Relaxed point defects in NdLa2Al6 (P6/mmm)

Each is one defect in a periodic cell, named by the atoms that it adds and removes. Nearby atoms may have rearranged, and its site needn't be the most stable one. Unless it was free, the lattice is the bulk crystal's, which may come from another functional.

One interstitial H atom (Al18HLa6Nd3), relaxed in r2SCAN with the lattice free:
28
Lattice="-6.8752 -3.9694 0 6.8752 -3.9694 0 0 -0.0001 11.9182" pbc="T T T"
Al 0.032 -5.316 1.79
Al -4.534 -2.68 1.783
Al 4.597 -2.68 1.783
Al 0.032 -2.649 1.783
Al -2.26 -1.347 1.858
Al 2.324 -1.347 1.858
H 0.032 -5.316 3.7
La 0.032 -7.892 3.878
La -2.199 -4.028 3.878
La 2.263 -4.028 3.878
Al -2.26 -1.347 5.914
Al 2.324 -1.347 5.914
Al -4.54 -2.677 5.953
Al 0.032 -2.656 5.953
Al 4.603 -2.677 5.953
Al 0.032 -5.316 6.097
La -2.274 -3.985 7.987
La 2.338 -3.985 7.987
La 0.032 -0.04 7.987
Al 0.032 -5.316 9.979
Al -2.26 -1.347 10.02
Al 2.324 -1.347 10.02
Al -4.554 -2.669 10.05
Al 0.032 -2.672 10.05
Al 4.617 -2.669 10.05
Nd -6.843 -3.987 11.892
Nd -2.255 -3.996 11.892
Nd 2.318 -3.996 11.892
